Relaxed structures from a DFT study of Ga on Zn's site at the coherent twin boundary on (111) in ZnSe (F-43m)

They can include metastable forms and reference structures, such as a clean host or a free molecule. Learned potentials proposed many of the starting structures, and made any amorphous part.

A guest at one site (GaSe120Zn119, charge +1), relaxed in r2SCAN:
240
Lattice="12.0207 -6.9402 0 0 13.8803 0 0 0 32.7394" pbc="T T T"
Se 6.017 -3.474 2.437
Se 4.017 -0.005 2.433
Se 8.02 -0.003 2.437
Se 2.004 3.481 2.433
Se 10.011 3.466 2.437
Se 0 6.947 2.437
Se 4.007 6.947 2.437
Se 8.008 6.937 2.437
Se 12.012 6.935 2.433
Se 10.024 -3.474 2.45
Se 6.004 3.466 2.451
Se 2.004 10.418 2.451
Zn 6.025 -1.165 3.242
Zn 10.025 -1.154 3.25
Zn 2.004 -1.142 3.206
Zn 0.013 2.306 3.207
Zn 3.994 2.306 3.206
Zn 12.015 2.318 3.25
Zn 2.004 5.8 3.242
Zn 6.003 5.786 3.25
Zn 10.003 5.775 3.242
Zn 8.013 2.306 3.25
Zn 8.016 9.246 3.25
Zn 4.013 9.259 3.25
Se 8.025 -4.631 5.711
Se 6.023 -1.164 5.704
Se 10.027 -1.164 5.711
Se 2.004 -1.138 5.719
Se 0.018 2.303 5.719
Se 3.991 2.304 5.719
Se 8.004 2.309 5.711
Se 2.004 5.797 5.704
Se 6.002 5.777 5.711
Se 10.006 5.777 5.704
Se 0.002 9.264 5.711
Se 4.006 9.264 5.711
Zn 8.027 -2.32 6.548
Ga 2.004 1.156 6.537
Zn 10.018 1.157 6.541
Zn 8.003 4.62 6.547
Zn 2.004 8.111 6.547
Zn 6.011 8.097 6.541
Zn 4.051 -2.322 6.561
Zn 6.04 1.123 6.561
Zn 11.978 4.618 6.562
Zn 0.015 4.669 6.562
Zn 3.993 4.669 6.561
Zn 9.989 8.063 6.562
Se 4.017 -2.317 9.003
Se 8.016 -2.315 8.999
Se 6.018 1.15 9.003
Se 2.004 1.157 8.974
Se 10.018 1.157 8.994
Se 0.002 4.637 9.003
Se 4.005 4.637 9.003
Se 8.012 4.625 8.999
Se 12.011 4.623 9.003
Se 2.004 8.099 8.999
Se 6.011 8.097 8.994
Se 10.01 8.09 9.003
Zn 11.98 -4.603 9.825
Zn 6.02 -1.162 9.842
Zn 10.01 -1.15 9.833
Zn 4.048 2.337 9.825
Zn 8.024 2.317 9.833
Zn 12.019 2.303 9.833
Zn 2.004 5.795 9.842
Zn 6.019 5.791 9.833
Zn 10.008 5.778 9.842
Zn 4.009 9.243 9.833
Zn 8.004 9.257 9.833
Zn 2.004 12.676 9.825
Se 6.014 -1.159 12.278
Se 10.02 -1.157 12.273
Se 2.003 -1.148 12.259
Se 0.007 2.309 12.259
Se 4 2.309 12.259
Se 8.013 2.311 12.273
Se 2.003 5.788 12.278
Se 6.008 5.783 12.273
Se 10.014 5.781 12.278
Se -0.001 9.256 12.273
Se 4.008 9.256 12.273
Se 8.015 9.251 12.273
Zn 10.019 -3.471 13.094
Zn 4.012 -0.003 13.097
Zn 8.018 -0.001 13.103
Zn 12.019 0.004 13.103
Zn 2.004 3.476 13.097
Zn 6.009 3.469 13.094
Zn 10.015 3.467 13.103
Zn 4.008 6.944 13.103
Zn 8.01 6.939 13.103
Zn 12.016 6.937 13.097
Zn 2.004 10.412 13.094
Zn 6.013 10.407 13.103
Se 6.012 -3.471 15.546
Se 10.021 -3.472 15.538
Se 0.001 0 15.539
Se 4.006 0.001 15.539
Se 8.015 -0.001 15.546
Se 2.004 3.469 15.539
Se 6.007 3.468 15.538
Se 10.016 3.469 15.546
Se 0 6.942 15.546
Se 4.007 6.942 15.545
Se 8.013 6.939 15.546
Se 2.004 10.414 15.538
Zn 10.017 -5.784 16.365
Zn 4.008 -2.313 16.365
Zn 8.017 -2.315 16.365
Zn 2.003 1.157 16.365
Zn 6.01 1.156 16.365
Zn 10.017 1.157 16.37
Zn 0.001 4.627 16.365
Zn 4.006 4.627 16.365
Zn 8.011 4.625 16.365
Zn 2.004 8.101 16.365
Zn 6.01 8.097 16.37
Zn -0.001 11.567 16.365
Se 10.018 -5.784 18.812
Se 4.007 -2.313 18.812
Se 8.015 -2.314 18.813
Se 2.004 1.157 18.812
Se 6.01 1.156 18.812
Se 10.017 1.157 18.816
Se 0.001 4.626 18.812
Se 4.006 4.626 18.812
Se 8.012 4.626 18.813
Se 2.004 8.099 18.813
Se 6.01 8.097 18.816
Se 0 11.568 18.812
Zn 8.015 -4.627 19.633
Zn 2.003 -1.156 19.632
Zn 6.011 -1.157 19.631
Zn 10.018 -1.157 19.633
Zn 0 2.313 19.632
Zn 4.007 2.313 19.632
Zn 8.013 2.313 19.633
Zn 2.004 5.784 19.631
Zn 6.01 5.783 19.633
Zn 10.016 5.783 19.631
Zn 0 9.254 19.633
Zn 4.007 9.254 19.633
Se 8.014 -4.627 22.084
Se 2.003 -1.156 22.083
Se 6.011 -1.157 22.082
Se 10.018 -1.157 22.084
Se 0 2.313 22.083
Se 4.007 2.313 22.083
Se 8.014 2.313 22.084
Se 2.004 5.784 22.082
Se 6.01 5.783 22.083
Se 10.017 5.783 22.082
Se 0 9.254 22.084
Se 4.007 9.254 22.084
Zn 6.011 -3.47 22.904
Zn 10.018 -3.47 22.904
Zn 0 0 22.904
Zn 4.007 0 22.904
Zn 8.014 0 22.904
Zn 2.003 3.47 22.904
Zn 6.01 3.47 22.904
Zn 10.017 3.47 22.904
Zn 0 6.94 22.904
Zn 4.007 6.94 22.904
Zn 8.014 6.94 22.904
Zn 2.003 10.411 22.904
Se 6.011 -3.47 25.365
Se 10.018 -3.47 25.365
Se 0 0 25.365
Se 4.007 0 25.365
Se 8.014 0 25.365
Se 2.004 3.47 25.365
Se 6.01 3.47 25.365
Se 10.017 3.47 25.365
Se 0 6.94 25.365
Se 4.007 6.94 25.365
Se 8.014 6.94 25.365
Se 2.004 10.41 25.365
Zn 8.014 -4.627 26.177
Zn 2.004 -1.157 26.178
Zn 6.011 -1.157 26.18
Zn 10.018 -1.157 26.177
Zn 0 2.313 26.178
Zn 4.007 2.313 26.178
Zn 8.014 2.313 26.177
Zn 2.004 5.784 26.179
Zn 6.011 5.783 26.177
Zn 10.017 5.783 26.179
Zn 0 9.254 26.177
Zn 4.007 9.254 26.177
Se 8.014 -4.627 28.636
Se 2.004 -1.157 28.637
Se 6.012 -1.157 28.639
Se 10.017 -1.157 28.636
Se 0 2.314 28.637
Se 4.007 2.313 28.637
Se 8.014 2.313 28.636
Se 2.004 5.785 28.638
Se 6.011 5.783 28.636
Se 10.016 5.783 28.638
Se 0 9.254 28.636
Se 4.007 9.253 28.636
Zn 10.017 -5.783 29.443
Zn 4.007 -2.314 29.443
Zn 8.016 -2.314 29.446
Zn 2.004 1.157 29.441
Zn 6.011 1.157 29.443
Zn 10.017 1.157 29.442
Zn 0 4.627 29.443
Zn 4.008 4.627 29.443
Zn 8.012 4.626 29.446
Zn 2.004 8.099 29.446
Zn 6.011 8.097 29.442
Zn 0 11.566 29.443
Se 8.018 -2.316 31.91
Se 2.004 1.157 31.906
Se 6.013 1.157 31.908
Se 10.018 1.157 31.904
Se -0.001 4.629 31.908
Se 4.009 4.629 31.908
Se 8.01 4.624 31.91
Se 2.004 8.102 31.91
Se 6.011 8.097 31.904
Se 10.015 8.097 31.908
Se -0.001 11.565 31.908
Se 4.008 11.565 31.908
Zn 6.014 -3.472 32.712
Zn 10.021 -3.472 32.718
Zn 4.01 -0.001 32.7
Zn 8.017 -0.002 32.712
Zn 2.004 3.473 32.7
Zn 6.007 3.468 32.718
Zn 10.014 3.468 32.711
Zn 0 6.944 32.711
Zn 4.007 6.944 32.711
Zn 8.011 6.938 32.711
Zn 12.019 6.939 32.7
Zn 2.004 10.414 32.718

A guest at one site (GaSe120Zn119, charge +1), relaxed in r2SCAN:
240
Lattice="12.0207 -6.9402 0 0 13.8803 0 0 0 32.7394" pbc="T T T"
Se 6.011 -3.469 2.441
Se 10.018 -3.471 2.441
Se -0.001 -0.001 2.44
Se 4.007 -0.004 2.437
Se 8.015 -0.001 2.44
Se 2 3.472 2.437
Se 6.014 3.472 2.437
Se 10.017 3.469 2.441
Se 0.001 6.94 2.441
Se 4.007 6.941 2.44
Se 8.013 6.94 2.441
Se 2.003 10.411 2.441
Zn 8.014 -4.627 3.247
Zn 2.001 -1.156 3.244
Zn 6.013 -1.156 3.244
Zn 10.019 -1.158 3.244
Zn -0.001 2.311 3.244
Zn 4.007 2.313 3.215
Zn 8.015 2.311 3.244
Zn 2.005 5.785 3.244
Zn 6.009 5.785 3.244
Zn 10.016 5.783 3.244
Zn 0 9.253 3.247
Zn 4.007 9.255 3.244
Se 8.014 -4.627 5.712
Se 2.003 -1.157 5.715
Se 6.011 -1.157 5.715
Se 10.018 -1.157 5.709
Se 0 2.313 5.715
Se 4.007 2.313 5.692
Se 8.014 2.313 5.715
Se 2.004 5.784 5.715
Se 6.01 5.784 5.715
Se 10.017 5.783 5.709
Se 0 9.253 5.712
Se 4.007 9.254 5.709
Zn 8.018 -2.315 6.526
Zn 12.018 -2.312 6.52
Zn 2.009 1.16 6.484
Zn 6.005 1.16 6.484
Zn 10.021 1.154 6.526
Zn 4.007 4.62 6.484
Zn 8.017 4.628 6.52
Zn 12.017 4.625 6.525
Zn 2.005 8.101 6.525
Zn 6.01 8.101 6.526
Zn 10.014 8.094 6.525
Zn 4.007 11.564 6.52
Se 10.028 -5.781 8.993
Se 8.006 -2.306 8.993
Se 12.01 -2.307 8.989
Se 2.022 1.167 9.003
Se 5.993 1.167 9.003
Se 10.007 1.159 8.993
Se 4.007 4.606 9.003
Se 8.025 4.633 8.989
Se 2.006 8.087 8.993
Se 6.008 8.086 8.993
Se 0.008 11.574 8.993
Se 4.007 11.554 8.989
Zn 8.014 -4.627 9.818
Zn 11.992 -4.595 9.84
Zn 5.997 -1.198 9.84
Zn 10.006 -1.15 9.827
Ga 4.007 2.313 9.818
Zn 8.043 2.346 9.84
Zn 1.961 5.793 9.84
Zn 6.053 5.793 9.84
Zn 10.029 5.79 9.827
Zn 4.007 9.24 9.827
Zn 0 9.253 9.818
Zn 2.017 12.682 9.84
Se 4.007 2.313 12.248
Se 8.014 -4.627 12.266
Se 12.013 -4.632 12.275
Se 6.019 -1.161 12.276
Se 10.019 -1.158 12.272
Se 8.021 2.308 12.275
Se 2.004 5.793 12.276
Se 6.009 5.793 12.275
Se 10.015 5.782 12.272
Se 0 9.253 12.266
Se 4.007 9.256 12.272
Se 1.995 12.72 12.275
Zn 10.007 -3.467 13.104
Zn 4.007 -0.048 13.098
Zn 8.024 -0.006 13.109
Zn 12.013 0.007 13.104
Zn 1.962 3.494 13.098
Zn 6.053 3.494 13.098
Zn 10.028 3.473 13.104
Zn 8.022 6.948 13.104
Zn 12.01 6.934 13.109
Zn 4.007 6.952 13.109
Zn 2.001 10.4 13.104
Zn 6.013 10.4 13.104
Se 6.012 -3.468 15.545
Se 10.018 -3.472 15.545
Se 4.007 0.008 15.532
Se 8.017 -0.002 15.547
Se 2.011 3.466 15.532
Se 6.003 3.466 15.532
Se 10.016 3.468 15.545
Se 0.002 6.94 15.545
Se 4.007 6.944 15.547
Se 8.012 6.94 15.545
Se 12.018 6.938 15.547
Se 2.002 10.412 15.545
Zn 4.007 -2.312 16.366
Zn 8.016 -2.316 16.374
Zn 1.998 1.154 16.37
Zn 6.015 1.154 16.37
Zn 10.02 1.156 16.374
Zn 0.001 4.626 16.366
Zn 4.007 4.633 16.37
Zn 8.012 4.626 16.366
Zn 12.018 4.624 16.374
Zn 2.003 8.1 16.374
Zn 6.011 8.1 16.374
Zn 10.014 8.096 16.374
Se 4.007 -2.31 18.81
Se 8.015 -2.314 18.817
Se 2.004 1.157 18.811
Se 6.01 1.157 18.811
Se 10.018 1.156 18.817
Se 0.003 4.625 18.81
Se 4.007 4.626 18.811
Se 8.011 4.625 18.81
Se 2.004 8.098 18.817
Se 6.01 8.098 18.817
Se 10.016 8.096 18.817
Se -0.001 11.566 18.817
Zn 8.014 -4.627 19.64
Zn 2.003 -1.157 19.637
Zn 6.011 -1.157 19.637
Zn 10.02 -1.159 19.637
Zn 0 2.313 19.637
Zn 4.007 2.313 19.637
Zn 8.014 2.313 19.637
Zn 2.004 5.784 19.637
Zn 6.01 5.784 19.637
Zn 10.014 5.782 19.637
Zn 0 9.253 19.64
Zn 4.007 9.257 19.637
Se 8.014 -4.627 22.086
Se 2.003 -1.156 22.083
Se 6.01 -1.156 22.083
Se 10.019 -1.158 22.084
Se 0 2.313 22.083
Se 4.007 2.313 22.083
Se 8.013 2.313 22.083
Se 2.004 5.783 22.083
Se 6.01 5.783 22.083
Se 10.016 5.782 22.084
Se 0 9.253 22.086
Se 4.007 9.255 22.084
Zn 6.01 -3.47 22.91
Zn 10.018 -3.471 22.91
Zn -0.001 -0.001 22.908
Zn 4.007 0 22.909
Zn 8.015 -0.001 22.908
Zn 2.003 3.47 22.909
Zn 6.01 3.47 22.909
Zn 10.017 3.469 22.91
Zn 0 6.94 22.91
Zn 4.007 6.941 22.908
Zn 8.013 6.94 22.91
Zn 2.003 10.411 22.91
Se 6.01 -3.47 25.366
Se 10.017 -3.47 25.366
Se 0 0 25.365
Se 4.007 0 25.366
Se 8.014 0 25.365
Se 2.003 3.47 25.366
Se 6.01 3.47 25.366
Se 10.017 3.47 25.366
Se 0 6.94 25.366
Se 4.007 6.94 25.365
Se 8.014 6.94 25.366
Se 2.003 10.41 25.366
Zn 8.014 -4.627 26.183
Zn 2.003 -1.157 26.183
Zn 6.011 -1.157 26.183
Zn 10.017 -1.157 26.183
Zn 0 2.313 26.183
Zn 4.007 2.313 26.183
Zn 8.014 2.313 26.183
Zn 2.004 5.783 26.183
Zn 6.01 5.783 26.183
Zn 10.017 5.783 26.183
Zn 0 9.253 26.183
Zn 4.007 9.253 26.183
Se 8.014 -4.627 28.638
Se 2.003 -1.157 28.637
Se 6.01 -1.157 28.637
Se 10.017 -1.157 28.637
Se 0 2.313 28.637
Se 4.007 2.313 28.637
Se 8.014 2.313 28.638
Se 2.003 5.783 28.638
Se 6.01 5.783 28.637
Se 10.018 5.783 28.637
Se 0 9.253 28.638
Se 4.007 9.253 28.637
Zn 10.017 -5.784 29.449
Zn 4.007 -2.314 29.448
Zn 8.014 -2.314 29.449
Zn 2.003 1.156 29.448
Zn 6.01 1.156 29.448
Zn 10.017 1.157 29.449
Zn 0 4.627 29.448
Zn 4.007 4.627 29.448
Zn 8.014 4.627 29.448
Zn 2.003 8.097 29.449
Zn 6.01 8.097 29.449
Zn 0 11.567 29.449
Se 10.017 -5.784 31.909
Se 8.014 -2.314 31.909
Se 2.003 1.156 31.908
Se 6.011 1.156 31.908
Se 10.018 1.156 31.909
Se -0.001 4.627 31.907
Se 4.007 4.627 31.908
Se 8.015 4.627 31.907
Se 2.004 8.097 31.909
Se 6.01 8.097 31.909
Se 0 11.567 31.909
Se 4.007 11.565 31.907
Zn 6.011 -3.47 32.717
Zn 10.018 -3.471 32.717
Zn 0 0 32.715
Zn 4.007 -0.002 32.712
Zn 8.014 0 32.715
Zn 2.002 3.471 32.712
Zn 6.012 3.471 32.712
Zn 10.017 3.469 32.717
Zn 0.001 6.94 32.717
Zn 4.007 6.94 32.715
Zn 8.013 6.94 32.717
Zn 2.003 10.411 32.717

A guest at one site (GaSe120Zn119, charge +1), relaxed in r2SCAN:
240
Lattice="12.0207 -6.9402 0 0 13.8803 0 0 0 32.7394" pbc="T T T"
Se 6.009 -3.46 2.439
Se 10.027 -3.474 2.439
Se 4.007 0.02 2.449
Se 8.026 -0.007 2.433
Se 2.02 3.46 2.449
Se 5.994 3.461 2.449
Se 10.008 3.466 2.439
Se 0.009 6.934 2.439
Se 8.006 6.934 2.439
Se 12.009 6.934 2.433
Se 4.007 6.954 2.433
Se 2.005 10.421 2.439
Zn 11.992 -4.66 3.284
Zn 8.014 -4.627 3.264
Zn 6.054 -1.166 3.284
Zn 10.03 -1.164 3.269
Ga 4.007 2.314 3.264
Zn 8.043 2.28 3.284
Zn 2.018 5.825 3.284
Zn 5.997 5.826 3.284
Zn 10.005 5.776 3.269
Zn 0 9.253 3.264
Zn 4.007 9.268 3.269
Zn 1.96 12.715 3.284
Se 8.014 -4.627 5.712
Se 12.013 -4.622 5.72
Se 6.01 -1.166 5.72
Se 10.016 -1.156 5.715
Se 4.007 2.313 5.695
Se 8.022 2.318 5.72
Se 1.996 5.788 5.72
Se 6.018 5.788 5.72
Se 10.019 5.784 5.715
Se 0 9.254 5.712
Se 4.007 9.252 5.715
Se 2.004 12.715 5.72
Zn 1.961 1.132 6.548
Zn 6.053 1.132 6.548
Zn 4.007 4.676 6.548
Zn 8.023 -2.32 6.555
Zn 12.011 -2.307 6.558
Zn 10.028 1.153 6.555
Zn 8.024 4.633 6.558
Zn 12.012 4.62 6.555
Zn 2.002 8.108 6.555
Zn 6.012 8.108 6.555
Zn 10.007 8.093 6.555
Zn 4.007 11.555 6.558
Se 10.017 -5.784 9
Se 4.007 -2.314 9.001
Se 8.014 -2.313 9.001
Se 2.008 1.159 8.988
Se 6.006 1.159 8.988
Se 10.018 1.156 9
Se 0 4.627 9.001
Se 4.007 4.622 8.988
Se 8.015 4.627 9.001
Se 2.004 8.097 9
Se 6.01 8.097 9.001
Se 0 11.567 9.001
Zn 8.014 -4.627 9.831
Zn 2.003 -1.158 9.826
Zn 6.011 -1.158 9.826
Zn 10.016 -1.156 9.831
Zn -0.001 2.314 9.826
Zn 4.007 2.313 9.83
Zn 8.015 2.314 9.826
Zn 2.003 5.784 9.826
Zn 6.011 5.784 9.826
Zn 10.019 5.784 9.831
Zn 0 9.254 9.831
Zn 4.007 9.252 9.831
Se 8.014 -4.627 12.273
Se 2.003 -1.155 12.268
Se 6.011 -1.155 12.268
Se 10.018 -1.157 12.273
Se 0.002 2.312 12.268
Se 4.007 2.313 12.268
Se 8.012 2.312 12.268
Se 2.006 5.783 12.268
Se 6.009 5.783 12.268
Se 10.017 5.783 12.273
Se 0 9.254 12.273
Se 4.007 9.255 12.273
Zn 6.011 -3.468 13.094
Zn 10.019 -3.471 13.094
Zn -0.001 -0.001 13.095
Zn 4.007 -0.001 13.094
Zn 8.015 -0.001 13.095
Zn 2.003 3.471 13.093
Zn 6.011 3.471 13.093
Zn 10.016 3.469 13.094
Zn 0.002 6.94 13.094
Zn 4.007 6.941 13.095
Zn 8.012 6.94 13.094
Zn 2.003 10.412 13.094
Se 6.011 -3.469 15.541
Se 10.018 -3.471 15.541
Se 0 0 15.541
Se 4.007 0 15.54
Se 8.014 0 15.541
Se 2.004 3.47 15.54
Se 6.01 3.47 15.54
Se 10.017 3.47 15.541
Se 0.001 6.94 15.541
Se 4.007 6.94 15.541
Se 8.013 6.94 15.541
Se 2.004 10.411 15.541
Zn 10.017 -5.784 16.361
Zn 4.007 -2.313 16.361
Zn 8.015 -2.314 16.361
Zn 2.004 1.157 16.361
Zn 6.011 1.157 16.361
Zn 10.018 1.156 16.361
Zn 0.001 4.626 16.361
Zn 4.007 4.627 16.361
Zn 8.013 4.626 16.361
Zn 2.004 8.098 16.361
Zn 6.01 8.098 16.361
Zn -0.001 11.567 16.361
Se 10.017 -5.784 18.812
Se 4.007 -2.313 18.812
Se 8.014 -2.313 18.812
Se 2.004 1.157 18.811
Se 6.01 1.157 18.811
Se 10.018 1.157 18.812
Se 0.001 4.627 18.812
Se 4.007 4.627 18.811
Se 8.014 4.627 18.812
Se 2.004 8.097 18.812
Se 6.011 8.097 18.812
Se 0 11.567 18.812
Zn 8.014 -4.627 19.627
Zn 2.003 -1.157 19.627
Zn 6.011 -1.157 19.627
Zn 10.018 -1.157 19.627
Zn 0 2.313 19.627
Zn 4.007 2.313 19.627
Zn 8.014 2.313 19.627
Zn 2.004 5.784 19.627
Zn 6.01 5.784 19.627
Zn 10.017 5.783 19.627
Zn 0 9.254 19.627
Zn 4.007 9.254 19.627
Se 8.014 -4.627 22.082
Se 2.003 -1.156 22.082
Se 6.011 -1.156 22.082
Se 10.017 -1.157 22.082
Se 0 2.313 22.082
Se 4.007 2.313 22.082
Se 8.014 2.313 22.082
Se 2.004 5.784 22.082
Se 6.01 5.784 22.082
Se 10.018 5.784 22.082
Se 0 9.254 22.082
Se 4.007 9.253 22.082
Zn 6.01 -3.47 22.898
Zn 10.018 -3.47 22.898
Zn 0 0 22.9
Zn 4.007 0 22.899
Zn 8.014 0 22.9
Zn 2.003 3.47 22.899
Zn 6.011 3.47 22.899
Zn 10.017 3.47 22.898
Zn 0 6.94 22.898
Zn 4.007 6.941 22.9
Zn 8.014 6.94 22.898
Zn 2.004 10.41 22.898
Se 6.01 -3.47 25.363
Se 10.018 -3.47 25.363
Se -0.001 -0.001 25.366
Se 4.007 0 25.364
Se 8.015 -0.001 25.366
Se 2.003 3.47 25.364
Se 6.011 3.47 25.364
Se 10.017 3.47 25.363
Se 0 6.94 25.363
Se 4.007 6.941 25.366
Se 8.014 6.94 25.363
Se 2.004 10.41 25.363
Zn 8.014 -4.627 26.171
Zn 2.004 -1.157 26.172
Zn 6.011 -1.157 26.172
Zn 10.019 -1.158 26.175
Zn 0 2.314 26.172
Zn 4.007 2.313 26.17
Zn 8.015 2.314 26.172
Zn 2.003 5.784 26.172
Zn 6.011 5.784 26.172
Zn 10.016 5.782 26.175
Zn 0 9.254 26.171
Zn 4.007 9.256 26.175
Se 8.014 -4.627 28.633
Se 12.018 -4.627 28.636
Se 6.012 -1.159 28.636
Se 10.022 -1.159 28.638
Se 4.007 2.313 28.634
Se 8.017 2.313 28.636
Se 2.002 5.786 28.636
Se 6.012 5.786 28.636
Se 10.013 5.781 28.638
Se 0 9.254 28.633
Se 4.007 9.259 28.638
Se 2.002 12.722 28.636
Zn 4.007 -2.309 29.446
Zn 8.017 -2.315 29.439
Zn 2.001 1.155 29.428
Zn 6.013 1.155 29.428
Zn 10.021 1.155 29.439
Zn 0.004 4.625 29.446
Zn 4.007 4.629 29.428
Zn 8.01 4.625 29.446
Zn 12.018 4.625 29.439
Zn 2.004 8.101 29.439
Zn 6.01 8.101 29.439
Zn 10.014 8.095 29.439
Se 4.007 -2.306 31.918
Se 8.02 -2.317 31.904
Se 1.995 1.151 31.901
Se 6.02 1.151 31.901
Se 10.024 1.153 31.904
Se 0.007 4.623 31.918
Se 4.007 4.637 31.901
Se 8.007 4.623 31.918
Se 12.015 4.623 31.905
Se 2.004 8.104 31.904
Se 6.011 8.104 31.904
Se 10.011 8.093 31.904
Zn 6.016 -3.465 32.717
Zn 10.019 -3.477 32.717
Zn 4.007 0.015 32.676
Zn 8.028 -0.008 32.71
Zn 2.017 3.463 32.675
Zn 5.998 3.463 32.676
Zn 10.016 3.463 32.717
Zn 0.007 6.943 32.717
Zn 8.007 6.943 32.717
Zn 12.007 6.932 32.71
Zn 4.007 6.957 32.71
Zn 1.998 10.415 32.717
